Relaxed surfaces of Ta2CH2 (P-3m1)

Miller indices refer to the conventional cell with roughly a = 3.2 Å, c = 5.2 Å. A slab's termination, or an adsorbate's site, needn't be the most stable one. Unless it was free, the lattice is the bulk crystal's, which may come from another functional.

A (0001) slab (3 C, 6 H and 6 Ta atoms), relaxed in r2SCAN:
15
Lattice="3.1984 0 0 -1.5992 2.7699 0 0 0 29.2637" pbc="T T F"
H 0 1.847 7.339
Ta 1.599 0.923 8.348
C 0 0 9.483
Ta 0 1.847 10.656
H 1.599 0.923 11.513
H 0 1.847 12.613
Ta 1.599 0.923 13.454
C 0 0 14.632
Ta 0 1.847 15.81
H 1.599 0.923 16.651
H 0 1.847 17.751
Ta 1.599 0.923 18.607
C 0 0 19.781
Ta 0 1.847 20.916
H 1.599 0.923 21.925

A (01-11) slab (6 C, 12 H and 12 Ta atoms), relaxed in r2SCAN:
30
Lattice="3.1984 0 0 -1.5992 5.8525 0 0 0 28.4355" pbc="T T F"
H 1.603 3.237 7.359
C 0.002 0.02 8.006
Ta 0.002 4.415 8.065
Ta 1.602 1.448 8.413
H 0.002 2.629 8.783
H 0.001 4.526 9.903
Ta 1.601 5.684 10.343
C 1.601 1.336 10.53
Ta 0.001 2.818 10.828
H 1.6 3.971 11.235
H 1.599 5.819 12.309
Ta 1.599 1.159 12.722
C 0 2.617 13.012
Ta 1.6 4.089 13.235
H 0 5.281 13.673
H 1.599 1.274 14.762
Ta -0.001 2.466 15.201
C 1.599 3.938 15.423
Ta 0 5.395 15.714
H 0 0.735 16.127
H -0.001 2.584 17.2
Ta 1.598 3.737 17.608
C -0.001 5.219 17.905
Ta -0.002 0.871 18.092
H 1.598 2.029 18.532
H 1.597 3.926 19.652
Ta -0.003 5.107 20.022
C -0.002 0.682 20.43
Ta 1.597 2.14 20.371
H -0.004 3.318 21.076

A (01-12) slab (6 C, 12 H and 12 Ta atoms), relaxed in r2SCAN:
30
Lattice="3.1984 0 0 0 7.5676 0 0 0 24.7934" pbc="T T F"
H 0 2.658 7.272
Ta 1.599 1.408 7.608
C 0 7.54 7.57
H 0 4.944 7.802
Ta 1.599 6.226 8.11
Ta 0 3.591 9.26
H 1.599 4.762 9.378
C 1.599 2.092 9.595
H 1.599 6.906 9.834
Ta 0 0.587 9.883
Ta 1.599 5.535 11.22
H 0 6.773 11.244
C 0 4.05 11.408
H 0 1.326 11.669
Ta 1.599 2.601 11.694
H 1.599 1.244 13.125
Ta 0 7.537 13.1
C 1.599 6.089 13.385
H 1.599 3.366 13.55
Ta 0 4.603 13.574
Ta 1.599 1.983 14.91
H 0 3.233 14.96
C 0 0.479 15.198
H 0 5.377 15.416
Ta 1.599 6.548 15.534
Ta 0 3.913 16.683
H 1.599 5.195 16.992
Ta 0 1.163 17.185
C 1.599 2.599 17.224
H 1.599 7.481 17.521

A (01-13) slab (7 C, 14 H and 14 Ta atoms), relaxed in r2SCAN:
35
Lattice="3.1984 0 0 -1.5992 9.7791 0 0 0 25.1584" pbc="T T F"
H 0 2.669 7.36
Ta 1.6 1.418 7.861
C 1.599 9.77 8.089
H 1.598 4.964 8.772
H 1.6 7.255 8.845
Ta -0.001 8.569 8.88
Ta 0 3.753 9.172
C 1.599 2.374 9.721
Ta -0.001 0.969 10.262
H 0 7.364 10.403
Ta 1.6 6.152 10.523
H 0 9.524 10.463
C 0 4.743 11.081
Ta 1.599 3.348 11.647
H 0 2.087 11.874
H 1.598 9.673 11.865
Ta 0.001 8.453 12.097
C 1.599 7.061 12.579
Ta -0.001 5.669 13.061
H 1.599 2.256 13.284
H 1.6 4.45 13.294
Ta 0 0.995 13.511
C 0 9.379 14.078
Ta 1.599 7.97 14.636
H 0 4.599 14.696
H 0 6.758 14.755
Ta 1.6 3.375 14.896
C 0 1.969 15.437
Ta 1.599 0.59 15.986
Ta 0.001 5.554 16.279
H 1.599 6.867 16.313
H 1.6 9.158 16.386
C 1.599 4.352 17.07
Ta -0.001 2.925 17.298
H 1.599 1.674 17.799

A (12-33) slab (12 C, 24 H and 24 Ta atoms), relaxed in r2SCAN with the first 23 atoms held:
60
Lattice="6.0671 0 0 0.8431 8.4201 0 0 0 26.5008" pbc="T T F"
Ta 3.525 6.937 11.15
C 1.686 0.439 11.462
Ta 0.69 2.361 11.774
H 6.031 4.256 11.92
H 5.094 7.994 11.898
Ta 3.525 1.469 12.044
C 2.529 3.392 12.356
Ta 1.533 5.314 12.668
H 5.094 2.527 12.792
H 0.807 7.209 12.814
Ta 4.368 4.422 12.939
C 3.372 6.344 13.25
Ta 2.376 8.267 13.562
H 0.807 1.742 13.709
H 5.937 5.48 13.686
Ta 5.212 7.375 13.833
C 3.372 0.877 14.144
Ta 2.376 2.799 14.456
H 5.937 0.013 14.58
H 1.65 4.694 14.603
Ta 5.212 1.908 14.727
C 4.215 3.83 15.039
Ta 3.219 5.752 15.35
H 3.501 6.624 7.505
H 3.513 0.96 8.263
Ta 5.031 7.488 8.524
Ta 1.81 6.651 8.602
C 0.012 0.078 8.669
H 4.334 3.775 9.088
Ta 5.076 1.878 9.281
H 3.312 7.603 9.294
Ta 1.811 1.057 9.417
C 0.857 2.982 9.512
Ta 5.928 4.795 10.003
H 3.367 2.083 10.13
H 5.193 6.702 10.174
Ta 2.671 3.93 10.26
C 1.696 5.876 10.571
Ta 6.743 7.804 10.935
H 5.196 1.294 11.041
H 4.245 5.014 10.996
H 0.71 2.973 15.457
H 2.47 7.667 15.537
Ta 6.07 4.875 15.569
C 5.064 6.798 15.976
Ta 3.222 0.319 16.214
H 2.529 2.174 16.356
H 1.559 5.887 16.366
Ta 0.804 7.865 16.692
C 5.039 1.292 16.954
Ta 4.087 3.201 17.075
Ta 0.829 2.388 17.205
H 3.346 5.016 17.186
H 1.605 0.53 17.459
C 5.872 4.174 17.82
Ta 4.93 6.019 17.975
Ta 1.686 5.205 18.072
H 2.397 3.241 18.282
C 6.687 6.9 18.491
H 3.279 6.009 19.045

A (02-21) slab (16 C, 32 H and 32 Ta atoms), relaxed in r2SCAN:
80
Lattice="6.3968 0 0 -1.5992 10.6766 0 0 0 25.6003" pbc="T T F"
H 1.593 3.455 7.458
H 4.808 3.457 7.465
C -0.001 0.374 7.583
Ta 1.57 1.558 8.162
Ta 4.827 1.557 8.162
Ta 0.008 4.383 8.416
Ta 3.194 4.387 8.415
H 0 2.519 8.744
H 3.197 2.518 8.749
C 1.605 5.811 8.695
C 4.795 5.806 8.715
H 0.07 8.944 8.681
H 3.13 8.945 8.68
Ta 0.004 7.091 9.424
Ta 3.198 7.098 9.437
Ta 4.799 10.068 9.388
Ta 1.6 10.037 9.574
H 1.599 8.158 10.048
H 4.799 8.154 10.016
C 1.576 0.742 10.106
C 4.821 0.741 10.107
H 0.002 4.037 10.229
H 3.197 4.018 10.228
Ta 3.198 2.107 10.719
Ta -0.001 2.151 10.706
Ta 1.601 5.062 10.925
Ta 4.799 5.056 10.93
H 1.61 3.161 11.417
H 4.787 3.158 11.417
C -0.01 6.459 11.473
C 3.208 6.463 11.473
H 1.598 9.705 11.48
H 4.799 9.7 11.506
Ta 1.592 7.835 12.061
Ta 4.802 7.838 12.088
Ta 1.597 0.071 12.17
Ta 4.801 0.069 12.172
H 0.01 8.857 12.744
H 3.187 8.858 12.736
C -0.001 1.441 12.779
C 3.199 1.433 12.821
H 1.589 4.694 12.857
H 4.809 4.693 12.865
Ta 1.601 2.804 13.431
Ta 4.794 2.806 13.428
Ta 0.007 5.717 13.539
Ta 3.194 5.713 13.513
H 0.002 3.847 14.12
H 3.197 3.851 14.094
C 1.609 7.092 14.128
C 4.788 7.088 14.127
H -0.011 10.39 14.183
H 3.209 10.393 14.183
Ta -0.002 8.489 14.675
Ta 3.197 8.495 14.67
Ta 3.199 0.723 14.894
Ta 0.001 0.767 14.881
H 1.597 9.514 15.371
H 4.799 9.534 15.373
C 1.622 2.132 15.494
C 4.774 2.134 15.493
H 0 5.393 15.553
H 3.197 5.397 15.584
Ta -0.001 3.514 16.027
Ta 3.197 3.483 16.212
Ta 1.596 6.46 16.176
Ta 4.798 6.453 16.163
H 0.001 0.356 16.851
H 3.198 0.355 16.857
H 1.529 4.607 16.919
H 4.866 4.606 16.92
C -0.006 7.74 16.905
C 3.201 7.745 16.886
Ta 1.591 9.168 17.184
Ta 4.802 9.164 17.186
Ta 1.628 1.317 17.438
Ta 4.768 1.318 17.438
C 3.2 2.5 18.017
H 0.007 10.096 18.142
H 3.188 10.094 18.136
